Relaxed structures: F-43m AlAs(110) on P63/mmc MoSe2(0001)

5 cells of AlAs(110) on 12 of MoSe2(0001), with [001] along [1-100]; the film is strained by +1.2% and −0.9% in the plane and −0.2% along its normal. The learned potential PET-MAD placed the film on the substrate, for up to three pairs of terminations. DFT then relaxed up to 6 Å on each side of the interface, with the rest of the substrate held and the rest of the film rigid, and the same atoms of each slab alone.

The interface (45 Al, 45 As, 48 Mo and 96 Se atoms), relaxed in r2SCAN+rVV10:
234
Lattice="0 5.733 0 -19.8598 0 0 0 0 56" pbc="T T F"
Se -18.2 0.955 6.676
Se -14.89 0.955 6.676
Se -11.58 0.955 6.676
Se -8.27 0.955 6.676
Se -4.96 0.955 6.676
Se -1.65 0.955 6.676
Se -19.855 3.822 6.676
Se -16.545 3.822 6.676
Se -13.235 3.822 6.676
Se -9.925 3.822 6.676
Se -6.615 3.822 6.676
Se -3.305 3.822 6.676
Mo -19.857 1.91 8.331
Mo -16.547 1.91 8.331
Mo -13.237 1.91 8.331
Mo -9.927 1.91 8.331
Mo -6.617 1.91 8.331
Mo -3.307 1.91 8.331
Mo -18.202 4.777 8.331
Mo -14.892 4.777 8.331
Mo -11.582 4.777 8.331
Mo -8.272 4.777 8.331
Mo -4.962 4.777 8.331
Mo -1.652 4.777 8.331
Se -18.202 0.954 9.98
Se -14.892 0.954 9.98
Se -11.582 0.954 9.98
Se -8.273 0.954 9.98
Se -4.963 0.954 9.98
Se -1.653 0.954 9.98
Se -19.857 3.821 9.98
Se -16.547 3.821 9.98
Se -13.237 3.821 9.98
Se -9.928 3.821 9.98
Se -6.617 3.821 9.98
Se -3.308 3.821 9.98
Se -16.55 1.911 13.265
Se -13.24 1.911 13.265
Se -9.93 1.911 13.265
Se -6.62 1.911 13.265
Se -3.31 1.911 13.265
Se 0 1.911 13.265
Se -18.205 4.777 13.265
Se -14.895 4.777 13.265
Se -11.585 4.777 13.265
Se -8.275 4.777 13.265
Se -4.965 4.777 13.265
Se -1.655 4.777 13.265
Mo -18.205 0.956 14.924
Mo -14.895 0.956 14.924
Mo -11.585 0.956 14.924
Mo -8.275 0.956 14.924
Mo -4.965 0.956 14.924
Mo -1.655 0.956 14.924
Mo -16.55 3.822 14.924
Mo -13.24 3.822 14.924
Mo -9.93 3.822 14.924
Mo -6.62 3.822 14.924
Mo -3.31 3.822 14.924
Mo 0 3.822 14.924
Se -16.55 1.911 16.583
Se -13.24 1.911 16.583
Se -9.93 1.911 16.583
Se -6.62 1.911 16.583
Se -3.31 1.911 16.583
Se 0 1.911 16.583
Se -18.205 4.777 16.583
Se -14.895 4.777 16.583
Se -11.585 4.777 16.583
Se -8.275 4.777 16.583
Se -4.965 4.777 16.583
Se -1.655 4.777 16.583
Se -18.205 0.956 19.828
Se -14.895 0.956 19.828
Se -11.585 0.956 19.828
Se -8.275 0.956 19.828
Se -4.965 0.956 19.828
Se -1.655 0.956 19.828
Se -16.55 3.822 19.828
Se -13.24 3.822 19.828
Se -9.93 3.822 19.828
Se -6.62 3.822 19.828
Se -3.31 3.822 19.828
Se 0 3.822 19.828
Mo -16.55 1.911 21.487
Mo -13.24 1.911 21.487
Mo -9.93 1.911 21.487
Mo -6.62 1.911 21.487
Mo -3.31 1.911 21.487
Mo 0 1.911 21.487
Mo -18.205 4.777 21.487
Mo -14.895 4.777 21.487
Mo -11.585 4.777 21.487
Mo -8.275 4.777 21.487
Mo -4.965 4.777 21.487
Mo -1.655 4.777 21.487
Se -18.205 0.956 23.146
Se -14.895 0.956 23.146
Se -11.585 0.956 23.146
Se -8.275 0.956 23.146
Se -4.965 0.956 23.146
Se -1.655 0.956 23.146
Se -16.55 3.822 23.146
Se -13.24 3.822 23.146
Se -9.93 3.822 23.146
Se -6.62 3.822 23.146
Se -3.31 3.822 23.146
Se 0 3.822 23.146
Se -16.555 1.907 26.411
Se -13.246 1.921 26.405
Se -9.935 1.933 26.401
Se -6.624 1.931 26.402
Se -3.313 1.918 26.407
Se -0.004 1.905 26.412
Se -18.21 4.785 26.396
Se -14.901 4.791 26.396
Se -11.591 4.801 26.396
Se -8.279 4.805 26.397
Se -4.968 4.799 26.396
Se -1.659 4.789 26.396
Mo -16.555 3.828 28.049
Mo -0.005 3.826 28.049
Mo -18.209 0.952 28.074
Mo -14.897 0.961 28.069
Mo -11.587 0.974 28.063
Mo -8.28 0.979 28.061
Mo -4.973 0.971 28.064
Mo -1.663 0.957 28.071
Mo -13.245 3.84 28.05
Mo -6.624 3.849 28.051
Mo -3.314 3.837 28.05
Mo -9.935 3.851 28.051
Se -16.549 1.923 29.724
Se -13.237 1.937 29.715
Se -9.932 1.948 29.707
Se -6.629 1.947 29.709
Se -3.323 1.933 29.718
Se -0.008 1.921 29.725
Se -18.21 4.764 29.71
Se -14.905 4.775 29.712
Se -11.594 4.792 29.716
Se -8.279 4.798 29.718
Se -4.965 4.788 29.716
Se -1.655 4.771 29.712
As -10.183 0.461 32.944
As -6.216 0.465 32.947
As -18.127 0.48 32.958
As -14.15 0.471 32.95
As -2.246 0.473 32.952
Al -16.137 1.669 33.586
Al -12.165 1.663 33.594
Al -8.2 1.659 33.601
Al -4.231 1.665 33.593
Al -0.258 1.67 33.584
As -16.143 3.515 35.15
As -0.254 3.515 35.148
Al -18.129 4.96 35.067
Al -14.16 4.958 35.066
Al -10.185 4.954 35.068
Al -6.209 4.956 35.069
Al -2.237 4.959 35.066
As -12.171 3.515 35.151
As -8.197 3.514 35.152
As -4.225 3.515 35.151
As -18.128 0.612 37.126
As -14.156 0.612 37.125
As -10.185 0.611 37.124
As -6.213 0.613 37.126
As -2.24 0.612 37.125
Al -16.143 2.061 37.154
Al -12.171 2.061 37.155
Al -8.199 2.061 37.156
Al -4.225 2.061 37.155
Al -0.254 2.062 37.153
As -16.143 3.498 39.138
As -12.171 3.498 39.138
As -8.199 3.498 39.138
As -4.227 3.498 39.138
As -0.255 3.498 39.138
Al -18.128 4.936 39.138
Al -14.156 4.936 39.138
Al -10.185 4.936 39.138
Al -6.213 4.936 39.138
Al -2.241 4.936 39.138
As -18.128 0.631 41.138
As -14.157 0.631 41.138
As -10.185 0.631 41.138
As -6.213 0.631 41.138
As -2.241 0.631 41.138
Al -16.142 2.07 41.138
Al -12.171 2.07 41.138
Al -8.199 2.07 41.138
Al -4.227 2.07 41.138
Al -0.255 2.07 41.138
As -16.143 3.498 43.138
As -12.171 3.498 43.138
As -8.199 3.498 43.138
As -4.227 3.498 43.138
As -0.255 3.498 43.138
Al -18.128 4.936 43.138
Al -14.156 4.936 43.138
Al -10.185 4.936 43.138
Al -6.213 4.936 43.138
Al -2.241 4.936 43.138
Al -16.14 2.055 45.116
Al -12.169 2.055 45.116
Al -8.197 2.055 45.116
Al -4.225 2.055 45.116
Al -0.253 2.055 45.116
As -18.127 0.603 45.154
As -14.155 0.603 45.154
As -10.183 0.603 45.154
As -6.211 0.603 45.154
As -2.239 0.603 45.154
As -16.143 3.508 47.114
As -12.171 3.508 47.114
As -8.199 3.508 47.114
As -4.227 3.508 47.114
As -0.255 3.508 47.114
Al -18.128 4.951 47.225
Al -14.155 4.951 47.225
Al -10.184 4.951 47.225
Al -6.212 4.951 47.225
Al -2.24 4.951 47.225
Al -16.146 1.639 48.654
Al -12.174 1.639 48.654
Al -8.202 1.639 48.654
Al -4.23 1.639 48.654
Al -0.258 1.639 48.654
As -18.132 0.468 49.338
As -14.16 0.468 49.338
As -10.188 0.468 49.338
As -6.216 0.468 49.338
As -2.244 0.468 49.338

The strained slab of F-43m AlAs(110) alone (45 Al and 45 As atoms), relaxed in r2SCAN+rVV10:
90
Lattice="0 5.733 0 -19.8598 0 0 0 0 30.24" pbc="T T F"
As -18.131 0.471 6.915
As -14.159 0.472 6.915
As -10.187 0.471 6.915
As -6.215 0.471 6.915
As -2.243 0.472 6.915
Al -16.145 1.648 7.598
Al -12.173 1.648 7.598
Al -8.201 1.648 7.598
Al -4.229 1.648 7.599
Al -0.257 1.648 7.598
Al -18.13 4.957 9.034
Al -14.158 4.957 9.034
Al -10.186 4.956 9.034
Al -6.214 4.956 9.034
Al -2.242 4.956 9.034
As -16.144 3.514 9.137
As -12.172 3.514 9.137
As -8.2 3.514 9.137
As -4.228 3.514 9.137
As -0.256 3.514 9.137
As -18.13 0.611 11.1
As -14.158 0.611 11.1
As -10.186 0.611 11.1
As -6.214 0.611 11.1
As -2.241 0.611 11.1
Al -16.143 2.062 11.14
Al -12.172 2.062 11.14
Al -8.2 2.062 11.14
Al -4.228 2.062 11.14
Al -0.256 2.062 11.14
As -16.144 3.501 13.119
As -12.172 3.501 13.119
As -8.2 3.501 13.119
As -4.228 3.501 13.119
As -0.256 3.501 13.119
Al -18.13 4.94 13.119
Al -14.158 4.94 13.119
Al -10.186 4.94 13.119
Al -6.214 4.94 13.119
Al -2.242 4.94 13.119
As -18.13 0.635 15.118
As -14.158 0.635 15.118
As -10.186 0.635 15.118
As -6.214 0.635 15.118
As -2.242 0.635 15.118
Al -16.144 2.073 15.118
Al -12.172 2.073 15.118
Al -8.2 2.073 15.118
Al -4.228 2.073 15.118
Al -0.256 2.073 15.118
As -16.144 3.501 17.118
As -12.172 3.501 17.118
As -8.2 3.501 17.118
As -4.228 3.501 17.118
As -0.256 3.501 17.118
Al -18.13 4.94 17.118
Al -14.158 4.94 17.118
Al -10.186 4.94 17.118
Al -6.214 4.94 17.118
Al -2.242 4.94 17.118
As -18.129 0.607 19.135
As -14.157 0.607 19.135
As -10.185 0.607 19.135
As -6.213 0.607 19.135
As -2.241 0.607 19.135
Al -16.142 2.058 19.096
Al -12.17 2.058 19.096
Al -8.198 2.058 19.096
Al -4.226 2.058 19.096
Al -0.254 2.058 19.096
As -16.144 3.511 21.094
As -12.172 3.511 21.094
As -8.2 3.511 21.094
As -4.229 3.511 21.094
As -0.257 3.511 21.094
Al -18.129 4.955 21.206
Al -14.157 4.955 21.206
Al -10.185 4.955 21.206
Al -6.213 4.955 21.206
Al -2.241 4.955 21.206
Al -16.147 1.643 22.635
Al -12.175 1.643 22.635
Al -8.204 1.643 22.635
Al -4.232 1.643 22.635
Al -0.26 1.643 22.635
As -18.134 0.471 23.318
As -14.162 0.471 23.318
As -10.19 0.471 23.318
As -6.218 0.471 23.318
As -2.246 0.471 23.318
